Relaxed structures from a DFT study of these cases:
- the reaction OH* + tBuCOOH → O2CtBu* + H2O (tBuCOOH = pivalic acid) on amorphous Al2O3 with 7.2 OH per nm²
- the reaction tBuCOOH → O2CtBu* + H* (by O-H scission; tBuCOOH = pivalic acid) on amorphous Al2O3 with 7.2 OH per nm²
- pivalic acid adsorbed on amorphous Al2O3 with 7.2 OH per nm²

They can include metastable forms and reference structures, such as a clean host or a free molecule. Learned potentials proposed many of the starting structures, and made any amorphous part.

A slab (Al36C5H24O63), relaxed in r2SCAN+rVV10 with the first 52 atoms held:
128
Lattice="10.3634 0 0 -0.0736 10.699 0 0 0 32.5" pbc="T T F"
H 0.559 4.656 6
H 9.607 0.713 6.198
H 5.632 10.403 6.731
O 0.467 5.129 6.828
O 9.748 10.666 6.761
H 9.216 6.821 7.071
O 5.081 10.394 7.52
H 5.85 3.325 7.611
H 1.074 0.032 7.696
O 8.667 6.339 7.703
O 9.895 2.857 7.856
O 7.309 9.059 7.923
O 7.394 1.112 8.008
O 5.21 2.731 8.013
O 2.407 3.369 8.13
Al 9.449 4.684 8.081
Al 1.776 5.05 8.104
O 2.843 6.349 8.106
Al 8.641 10.293 8.097
O 1.708 0.529 8.281
Al 1.059 2.227 8.485
Al 5.694 1.061 8.626
O 7.882 4.029 8.639
O 9.609 8.793 8.656
Al 8.473 2.212 8.85
Al 5.698 9.097 8.78
Al 8.071 7.672 8.858
O 3.776 9.044 9.201
Al 3.864 3.176 9.336
O 0.419 4.942 9.326
O 9.387 0.712 9.424
Al 3.141 7.388 9.432
O 4.031 1.361 9.509
O 6.329 7.542 9.528
Al 2.936 10.63 9.5
O 5.972 10.427 9.972
Al 6.879 4.149 10.114
O 0.801 2.328 10.245
O 5.134 4.168 10.174
Al 10.305 8.272 10.16
O 1.593 7.613 10.329
O 9.011 7.104 10.36
O 7.605 2.534 10.503
O 2.728 4.054 10.619
Al 0.226 0.58 10.739
O 4.096 6.629 10.674
Al 0.954 4.024 10.782
O 1.936 10.629 10.955
O 7.274 5.504 11.122
Al 5.875 6.843 11.183
O 9.971 9.604 11.252
Al 4.009 4.947 11.604
Al 5.895 10.141 11.65
Al 8.891 5.945 11.716
O 10.033 4.525 11.922
Al 8.037 1.839 12.101
Al 1.988 7.26 12.07
O 9.734 1.297 12.208
O 6.366 8.463 12.208
O 4.385 10.551 12.504
O 6.859 0.622 12.576
O 2.454 5.627 12.56
O 5.226 5.977 12.611
O 0.271 7.402 12.644
Al 2.554 10.382 12.681
O 4.519 3.585 12.795
Al 10.1 9.108 12.902
O 2.758 8.51 13.05
O 2.292 1.442 13.323
O 7.742 3.139 13.291
O 8.606 5.903 13.508
O 0.909 10.209 13.499
Al 0.385 1.187 13.717
Al 3.526 2.54 13.791
Al 6.05 3.341 13.805
Al 9.548 4.303 13.754
Al 7.059 8.478 13.897
O 8.808 8.587 13.946
Al 5.343 0.225 14.054
O 0.054 2.844 14.348
Al 2.199 5.379 14.288
Al 5.13 6.134 14.31
Al 9.892 6.974 14.412
O 5.082 1.913 14.494
O 0.493 5.435 14.544
O 2.6 3.708 14.814
O 6.622 9.997 14.772
O 6.025 4.707 14.897
O 3.468 6.518 14.857
O 6.426 7.174 14.876
Al 2.834 8.312 14.916
O 3.864 9.995 14.9
O 9.516 0.677 15.002
H 1.705 3.329 15.012
O 0.975 7.982 15.128
O 8.683 4.224 15.583
Al 7.43 5.711 15.602
Al 8.028 10.617 15.709
Al 9.323 2.347 15.773
H 3.861 10.06 15.872
O 8.894 6.788 15.959
H 0.808 8.285 16.03
H 9.357 4.569 16.199
O 7.714 1.599 16.299
H 8.683 7.648 16.39
O 3.023 8.573 16.665
H 7.103 2.151 16.838
O 8.407 9.374 16.868
O 0.006 2.713 17.098
H 3.739 5.514 17.237
O 6.799 5.625 17.284
H 2.993 7.836 17.274
O 6.409 3.454 17.688
H 7.906 9.298 17.68
H 3.643 3.842 17.812
C 6.193 4.649 17.892
H 10.236 2.388 17.986
C 3.774 4.878 18.127
H 5.186 7.198 18.45
H 2.937 5.149 18.776
C 5.102 5.066 18.882
C 5.244 6.526 19.308
H 5.041 3.102 19.8
H 6.2 6.701 19.806
H 4.444 6.784 20.006
C 5.132 4.145 20.101
H 6.066 4.259 20.655
H 4.306 4.391 20.773

A slab (Al36C5H22O62), relaxed in r2SCAN+rVV10 with the first 52 atoms held:
125
Lattice="10.3634 0 0 -0.0736 10.699 0 0 0 32.5" pbc="T T F"
H 0.559 4.656 6
H 9.607 0.713 6.198
H 5.632 10.403 6.731
O 0.467 5.129 6.828
O 9.748 10.666 6.761
H 9.216 6.821 7.071
O 5.081 10.394 7.52
H 5.85 3.325 7.611
H 1.074 0.032 7.696
O 8.667 6.339 7.703
O 9.895 2.857 7.856
O 7.309 9.059 7.923
O 7.394 1.112 8.008
O 5.21 2.731 8.013
O 2.407 3.369 8.13
Al 9.449 4.684 8.081
Al 1.776 5.05 8.104
O 2.843 6.349 8.106
Al 8.641 10.293 8.097
O 1.708 0.529 8.281
Al 1.059 2.227 8.485
Al 5.694 1.061 8.626
O 7.882 4.029 8.639
O 9.609 8.793 8.656
Al 8.473 2.212 8.85
Al 5.698 9.097 8.78
Al 8.071 7.672 8.858
O 3.776 9.044 9.201
Al 3.864 3.176 9.336
O 0.419 4.942 9.326
O 9.387 0.712 9.424
Al 3.141 7.388 9.432
O 4.031 1.361 9.509
O 6.329 7.542 9.528
Al 2.936 10.63 9.5
O 5.972 10.427 9.972
Al 6.879 4.149 10.114
O 0.801 2.328 10.245
O 5.134 4.168 10.174
Al 10.305 8.272 10.16
O 1.593 7.613 10.329
O 9.011 7.104 10.36
O 7.605 2.534 10.503
O 2.728 4.054 10.619
Al 0.226 0.58 10.739
O 4.096 6.629 10.674
Al 0.954 4.024 10.782
O 1.936 10.629 10.955
O 7.274 5.504 11.122
Al 5.875 6.843 11.183
O 9.971 9.604 11.252
Al 4.009 4.947 11.604
Al 5.922 10.086 11.64
Al 8.865 5.957 11.71
O 10.061 4.609 11.916
Al 8.019 1.782 12.066
Al 1.987 7.297 12.101
O 9.746 1.304 12.223
O 6.399 8.398 12.184
O 4.411 10.504 12.479
O 6.96 0.479 12.568
O 2.487 5.673 12.575
O 5.243 5.962 12.628
O 4.519 3.545 12.729
O 0.279 7.53 12.742
Al 2.566 10.398 12.695
Al 10.075 9.215 12.919
O 2.755 8.548 13.076
O 7.599 3.036 13.18
O 2.374 1.421 13.315
O 8.704 6.047 13.514
O 0.886 10.279 13.556
Al 0.452 1.279 13.701
Al 6.005 3.34 13.726
Al 3.528 2.59 13.832
Al 9.805 4.451 13.753
Al 7.043 8.444 13.876
Al 5.301 0.194 14.035
O 8.743 8.997 14.041
O 0.48 3.02 14.054
Al 2.373 5.367 14.327
Al 5.205 6.106 14.342
O 5.096 1.891 14.487
H 1.344 3.301 14.51
Al 10.076 7.028 14.482
O 0.661 5.539 14.566
O 2.763 3.771 14.835
O 6.5 9.895 14.756
O 6.081 4.661 14.9
O 3.571 6.593 14.882
O 6.556 7.095 14.875
Al 2.889 8.346 14.949
O 3.792 10.053 14.905
O 9.493 1.082 15.04
O 8.757 4.131 15.157
O 1.034 8.1 15.213
Al 8.145 10.475 15.348
Al 7.671 5.581 15.382
Al 8.681 2.522 15.79
O 8.985 6.828 15.917
H 3.811 10.13 15.876
O 7.354 1.35 16.066
H 6.411 1.534 16.12
H 0.895 8.349 16.135
H 8.715 7.669 16.349
O 3.097 8.592 16.713
O 8.596 9.448 16.697
O 7.504 5.039 17.226
H 3.284 7.837 17.268
O 8.721 3.153 17.519
H 8.37 9.722 17.586
C 8.167 4.235 17.933
H 9.133 6.548 18.837
H 0.018 5.305 18.993
C 8.358 4.588 19.4
C 9.446 5.677 19.415
H 6.724 6.023 19.399
H 9.759 2.985 19.847
H 6.257 4.407 19.939
C 7.053 5.154 19.966
H 8.074 2.578 20.173
C 8.813 3.38 20.214
H 9.631 5.985 20.447
H 7.206 5.45 21.006
H 8.94 3.674 21.257

A slab (Al36C5H22O62), relaxed in r2SCAN+rVV10 with the first 52 atoms held:
125
Lattice="10.3634 0 0 -0.0736 10.699 0 0 0 32.5" pbc="T T F"
H 0.559 4.656 6
H 9.607 0.713 6.198
H 5.632 10.403 6.731
O 0.467 5.129 6.828
O 9.748 10.666 6.761
H 9.216 6.821 7.071
O 5.081 10.394 7.52
H 5.85 3.325 7.611
H 1.074 0.032 7.696
O 8.667 6.339 7.703
O 9.895 2.857 7.856
O 7.309 9.059 7.923
O 7.394 1.112 8.008
O 5.21 2.731 8.013
O 2.407 3.369 8.13
Al 9.449 4.684 8.081
Al 1.776 5.05 8.104
O 2.843 6.349 8.106
Al 8.641 10.293 8.097
O 1.708 0.529 8.281
Al 1.059 2.227 8.485
Al 5.694 1.061 8.626
O 7.882 4.029 8.639
O 9.609 8.793 8.656
Al 8.473 2.212 8.85
Al 5.698 9.097 8.78
Al 8.071 7.672 8.858
O 3.776 9.044 9.201
Al 3.864 3.176 9.336
O 0.419 4.942 9.326
O 9.387 0.712 9.424
Al 3.141 7.388 9.432
O 4.031 1.361 9.509
O 6.329 7.542 9.528
Al 2.936 10.63 9.5
O 5.972 10.427 9.972
Al 6.879 4.149 10.114
O 0.801 2.328 10.245
O 5.134 4.168 10.174
Al 10.305 8.272 10.16
O 1.593 7.613 10.329
O 9.011 7.104 10.36
O 7.605 2.534 10.503
O 2.728 4.054 10.619
Al 0.226 0.58 10.739
O 4.096 6.629 10.674
Al 0.954 4.024 10.782
O 1.936 10.629 10.955
O 7.274 5.504 11.122
Al 5.875 6.843 11.183
O 9.971 9.604 11.252
Al 4.009 4.947 11.604
Al 5.885 10.118 11.643
Al 8.89 5.937 11.701
O 10.055 4.548 11.952
Al 8.01 1.811 12.087
Al 1.988 7.267 12.085
O 9.743 1.33 12.207
O 6.373 8.448 12.197
O 4.389 10.532 12.506
O 6.894 0.54 12.576
O 2.476 5.649 12.57
O 5.234 5.973 12.62
O 0.266 7.424 12.662
Al 2.554 10.391 12.687
O 4.504 3.573 12.775
Al 10.093 9.124 12.897
O 2.736 8.53 13.066
O 7.617 3.105 13.185
O 2.305 1.424 13.318
O 8.613 5.933 13.509
O 0.881 10.222 13.529
Al 0.405 1.203 13.698
Al 3.487 2.584 13.832
Al 6.003 3.333 13.787
Al 9.688 4.375 13.803
Al 7.065 8.513 13.879
O 8.817 8.621 13.969
Al 5.347 0.231 14.052
O 0.293 2.909 14.344
Al 2.27 5.353 14.316
Al 5.132 6.145 14.325
O 5.064 1.909 14.494
O 0.551 5.519 14.53
Al 9.956 7.043 14.462
H 1.248 3.249 14.671
O 2.6 3.726 14.794
O 6.491 7.149 14.808
O 6.631 10.002 14.8
O 9.408 0.904 14.916
O 6.045 4.718 14.915
O 3.493 6.563 14.881
Al 2.847 8.33 14.94
O 3.894 9.977 14.915
Al 7.64 5.626 15.098
O 0.98 8.046 15.176
O 8.658 4.139 15.318
Al 8.053 10.65 15.683
Al 9.155 2.508 15.79
O 8.858 6.732 15.944
H 3.907 10.044 15.888
H 0.831 8.373 16.072
O 7.663 1.561 16.412
H 8.574 7.573 16.358
O 3.002 8.606 16.697
O 8.512 9.399 16.795
O 10.29 2.635 17.147
H 7.3 1.847 17.256
H 1.814 4.424 17.304
H 3.016 7.857 17.292
H 0.612 5.68 17.651
H 8.869 9.619 17.656
C 1.3 4.961 18.103
C 9.83 3.313 18.181
O 8.631 3.415 18.414
H 1.976 2.372 18.693
H 2.042 5.508 18.693
C 0.549 3.98 19.021
C 1.521 2.908 19.526
H 9.582 5.486 19.835
H 2.315 3.38 20.111
H 1.013 2.186 20.169
C 10.28 4.726 20.189
H 9.725 4.045 20.835
H 0.693 5.213 20.782

A slab (Al36H14O61), relaxed in r2SCAN+rVV10 with the first 52 atoms held:
111
Lattice="10.3634 0 0 -0.0736 10.699 0 0 0 32.5" pbc="T T F"
H 0.559 4.656 6
H 9.607 0.713 6.198
H 5.632 10.403 6.731
O 0.467 5.129 6.828
O 9.748 10.666 6.761
H 9.216 6.821 7.071
O 5.081 10.394 7.52
H 5.85 3.325 7.611
H 1.074 0.032 7.696
O 8.667 6.339 7.703
O 9.895 2.857 7.856
O 7.309 9.059 7.923
O 7.394 1.112 8.008
O 5.21 2.731 8.013
O 2.407 3.369 8.13
Al 9.449 4.684 8.081
Al 1.776 5.05 8.104
O 2.843 6.349 8.106
Al 8.641 10.293 8.097
O 1.708 0.529 8.281
Al 1.059 2.227 8.485
Al 5.694 1.061 8.626
O 7.882 4.029 8.639
O 9.609 8.793 8.656
Al 8.473 2.212 8.85
Al 5.698 9.097 8.78
Al 8.071 7.672 8.858
O 3.776 9.044 9.201
Al 3.864 3.176 9.336
O 0.419 4.942 9.326
O 9.387 0.712 9.424
Al 3.141 7.388 9.432
O 4.031 1.361 9.509
O 6.329 7.542 9.528
Al 2.936 10.63 9.5
O 5.972 10.427 9.972
Al 6.879 4.149 10.114
O 0.801 2.328 10.245
O 5.134 4.168 10.174
Al 10.305 8.272 10.16
O 1.593 7.613 10.329
O 9.011 7.104 10.36
O 7.605 2.534 10.503
O 2.728 4.054 10.619
Al 0.226 0.58 10.739
O 4.096 6.629 10.674
Al 0.954 4.024 10.782
O 1.936 10.629 10.955
O 7.274 5.504 11.122
Al 5.875 6.843 11.183
O 9.971 9.604 11.252
Al 4.009 4.947 11.604
Al 5.887 10.123 11.643
Al 8.892 5.933 11.7
O 10.055 4.546 11.953
Al 8.016 1.817 12.088
Al 1.987 7.268 12.083
O 9.745 1.33 12.21
O 6.37 8.449 12.192
O 4.388 10.534 12.503
O 6.892 0.552 12.575
O 2.476 5.65 12.569
O 5.235 5.971 12.62
O 0.266 7.423 12.664
Al 2.551 10.396 12.689
O 4.512 3.57 12.771
Al 10.092 9.124 12.897
O 2.733 8.533 13.063
O 7.632 3.124 13.18
O 2.306 1.427 13.323
O 8.611 5.926 13.51
O 0.877 10.225 13.533
Al 0.396 1.205 13.711
Al 3.491 2.588 13.832
Al 6.011 3.332 13.783
Al 9.671 4.359 13.809
Al 7.06 8.505 13.872
Al 5.337 0.231 14.049
O 8.811 8.618 13.961
O 0.301 2.913 14.345
Al 2.266 5.354 14.312
Al 5.129 6.139 14.324
O 5.068 1.911 14.498
O 0.546 5.51 14.533
Al 9.956 7.038 14.459
H 1.247 3.25 14.659
O 2.619 3.736 14.799
O 6.488 7.144 14.806
O 6.613 9.989 14.787
O 9.393 0.92 14.919
O 6.046 4.714 14.918
O 3.492 6.565 14.879
Al 2.845 8.332 14.932
O 3.874 9.991 14.909
Al 7.641 5.626 15.094
O 0.983 8.041 15.175
O 8.654 4.135 15.342
Al 8.04 10.652 15.653
Al 9.169 2.51 15.861
O 8.854 6.739 15.942
H 3.878 10.056 15.881
H 0.851 8.328 16.088
H 8.568 7.585 16.346
O 7.605 1.56 16.359
O 3.002 8.605 16.693
O 8.478 9.418 16.792
H 7.006 1.769 17.075
O 10.114 2.46 17.291
H 3.104 7.858 17.281
H 0.324 3.184 17.534
H 8.992 9.668 17.561

A slab (Al36C5H22O62), relaxed in r2SCAN+rVV10 with the first 52 atoms held:
125
Lattice="10.3634 0 0 -0.0736 10.699 0 0 0 32.5" pbc="T T F"
H 0.559 4.656 6
H 9.607 0.713 6.198
H 5.632 10.403 6.731
O 0.467 5.129 6.828
O 9.748 10.666 6.761
H 9.216 6.821 7.071
O 5.081 10.394 7.52
H 5.85 3.325 7.611
H 1.074 0.032 7.696
O 8.667 6.339 7.703
O 9.895 2.857 7.856
O 7.309 9.059 7.923
O 7.394 1.112 8.008
O 5.21 2.731 8.013
O 2.407 3.369 8.13
Al 9.449 4.684 8.081
Al 1.776 5.05 8.104
O 2.843 6.349 8.106
Al 8.641 10.293 8.097
O 1.708 0.529 8.281
Al 1.059 2.227 8.485
Al 5.694 1.061 8.626
O 7.882 4.029 8.639
O 9.609 8.793 8.656
Al 8.473 2.212 8.85
Al 5.698 9.097 8.78
Al 8.071 7.672 8.858
O 3.776 9.044 9.201
Al 3.864 3.176 9.336
O 0.419 4.942 9.326
O 9.387 0.712 9.424
Al 3.141 7.388 9.432
O 4.031 1.361 9.509
O 6.329 7.542 9.528
Al 2.936 10.63 9.5
O 5.972 10.427 9.972
Al 6.879 4.149 10.114
O 0.801 2.328 10.245
O 5.134 4.168 10.174
Al 10.305 8.272 10.16
O 1.593 7.613 10.329
O 9.011 7.104 10.36
O 7.605 2.534 10.503
O 2.728 4.054 10.619
Al 0.226 0.58 10.739
O 4.096 6.629 10.674
Al 0.954 4.024 10.782
O 1.936 10.629 10.955
O 7.274 5.504 11.122
Al 5.875 6.843 11.183
O 9.971 9.604 11.252
Al 4.009 4.947 11.604
Al 5.876 10.121 11.638
Al 8.892 5.93 11.701
O 10.08 4.576 11.955
Al 8.006 1.816 12.094
Al 2.002 7.281 12.087
O 9.721 1.296 12.203
O 6.366 8.454 12.193
O 4.384 10.564 12.494
O 6.874 0.545 12.588
O 2.489 5.651 12.586
O 5.239 5.969 12.62
O 0.299 7.453 12.687
Al 2.555 10.416 12.682
O 4.48 3.589 12.793
Al 10.11 9.157 12.903
O 2.762 8.547 13.058
O 7.585 3.105 13.184
O 2.304 1.468 13.319
O 8.646 5.951 13.51
O 0.909 10.254 13.514
Al 0.396 1.243 13.711
Al 3.505 2.571 13.834
Al 5.996 3.364 13.794
Al 9.746 4.388 13.835
Al 7.08 8.529 13.866
Al 5.377 0.252 14.025
O 8.829 8.637 13.96
O 0.131 2.884 14.311
Al 2.284 5.407 14.324
Al 5.145 6.168 14.324
O 5.074 1.923 14.51
Al 9.977 7.073 14.462
O 0.586 5.547 14.575
O 6.508 7.165 14.795
O 6.627 10.001 14.797
O 2.82 3.815 14.907
O 6.046 4.741 14.925
O 3.513 6.606 14.883
Al 2.863 8.374 14.928
O 3.904 10.014 14.902
O 9.482 0.798 14.987
Al 7.66 5.654 15.086
O 1.004 8.082 15.182
O 8.654 4.194 15.358
Al 9.23 2.523 15.651
Al 8.047 10.651 15.683
H 2.297 3.587 15.762
O 8.868 6.784 15.943
H 3.928 10.072 15.874
H 0.903 8.321 16.113
O 7.663 1.621 16.275
H 8.563 7.63 16.336
H 6.9 1.977 16.731
O 3.013 8.631 16.699
O 8.375 9.417 16.862
O 1.707 3.692 17.132
O 10.113 2.613 17.206
H 3.177 7.874 17.261
H 8.948 9.62 17.602
C 0.621 3.444 17.669
H 9.099 5.37 18.126
H 1.186 6.002 18.538
H 8.484 3.829 18.744
C 9.195 4.636 18.928
C 0.265 4.097 19.003
C 1.235 5.233 19.312
H 2.262 4.873 19.365
H 10.03 2.191 19.866
H 8.936 5.116 19.874
H 1.368 2.601 20.145
C 0.357 3.008 20.081
H 0.975 5.692 20.269
H 0.098 3.433 21.054

A slab (Al36C5H22O62), relaxed in r2SCAN+rVV10 with the first 52 atoms held:
125
Lattice="10.3634 0 0 -0.0736 10.699 0 0 0 32.5" pbc="T T F"
H 0.559 4.656 6
H 9.607 0.713 6.198
H 5.632 10.403 6.731
O 0.467 5.129 6.828
O 9.748 10.666 6.761
H 9.216 6.821 7.071
O 5.081 10.394 7.52
H 5.85 3.325 7.611
H 1.074 0.032 7.696
O 8.667 6.339 7.703
O 9.895 2.857 7.856
O 7.309 9.059 7.923
O 7.394 1.112 8.008
O 5.21 2.731 8.013
O 2.407 3.369 8.13
Al 9.449 4.684 8.081
Al 1.776 5.05 8.104
O 2.843 6.349 8.106
Al 8.641 10.293 8.097
O 1.708 0.529 8.281
Al 1.059 2.227 8.485
Al 5.694 1.061 8.626
O 7.882 4.029 8.639
O 9.609 8.793 8.656
Al 8.473 2.212 8.85
Al 5.698 9.097 8.78
Al 8.071 7.672 8.858
O 3.776 9.044 9.201
Al 3.864 3.176 9.336
O 0.419 4.942 9.326
O 9.387 0.712 9.424
Al 3.141 7.388 9.432
O 4.031 1.361 9.509
O 6.329 7.542 9.528
Al 2.936 10.63 9.5
O 5.972 10.427 9.972
Al 6.879 4.149 10.114
O 0.801 2.328 10.245
O 5.134 4.168 10.174
Al 10.305 8.272 10.16
O 1.593 7.613 10.329
O 9.011 7.104 10.36
O 7.605 2.534 10.503
O 2.728 4.054 10.619
Al 0.226 0.58 10.739
O 4.096 6.629 10.674
Al 0.954 4.024 10.782
O 1.936 10.629 10.955
O 7.274 5.504 11.122
Al 5.875 6.843 11.183
O 9.971 9.604 11.252
Al 4.009 4.947 11.604
Al 5.911 10.119 11.633
Al 8.888 5.94 11.7
O 10.064 4.577 11.953
Al 8.043 1.805 12.101
Al 1.969 7.277 12.077
O 9.759 1.3 12.218
O 6.376 8.44 12.185
O 4.398 10.527 12.446
O 6.889 0.551 12.589
O 2.457 5.649 12.559
O 5.233 5.973 12.624
O 0.259 7.457 12.693
Al 2.564 10.398 12.713
O 4.481 3.61 12.802
Al 10.072 9.174 12.908
O 2.763 8.498 13.06
O 2.283 1.483 13.185
O 7.606 3.106 13.2
O 8.606 5.939 13.517
O 0.907 10.216 13.54
Al 0.443 1.205 13.798
Al 3.468 2.56 13.763
Al 5.995 3.351 13.784
Al 9.685 4.381 13.813
Al 7.036 8.507 13.867
Al 5.285 0.247 14.002
O 8.786 8.651 13.98
O 0.144 2.905 14.318
Al 2.236 5.409 14.286
Al 5.115 6.15 14.326
O 5.029 1.924 14.488
Al 9.942 7.072 14.469
O 0.539 5.542 14.559
O 3.593 10.19 14.737
O 9.265 0.826 14.802
H 1.584 3.349 14.797
O 2.54 3.719 14.781
O 6.475 7.146 14.809
O 6.49 9.965 14.787
O 6.019 4.719 14.933
O 3.473 6.547 14.887
Al 2.82 8.381 14.92
Al 7.631 5.64 15.101
O 0.973 8.066 15.216
O 8.626 4.165 15.382
H 3.23 10.658 15.508
Al 9.141 2.475 15.601
Al 7.946 10.636 15.621
O 1.482 1.134 15.811
O 8.836 6.766 15.946
H 0.767 8.484 16.06
O 7.617 1.582 16.345
H 8.54 7.614 16.338
O 3.163 8.627 16.635
H 6.845 1.934 16.788
O 8.433 9.421 16.772
C 1.09 1.691 16.858
H 3.85 1.723 16.994
O 10.305 2.263 16.987
H 3.097 7.85 17.193
H 3.326 0.111 17.554
H 8.436 9.619 17.708
C 3.366 1.173 17.807
H 2.57 3.81 17.769
C 1.979 1.742 18.097
C 2.093 3.205 18.544
H 3.989 1.277 18.7
H 1.112 3.629 18.757
H 1.123 10.566 18.88
C 1.292 0.911 19.19
H 0.301 1.307 19.413
H 2.707 3.263 19.446
H 1.892 0.938 20.102
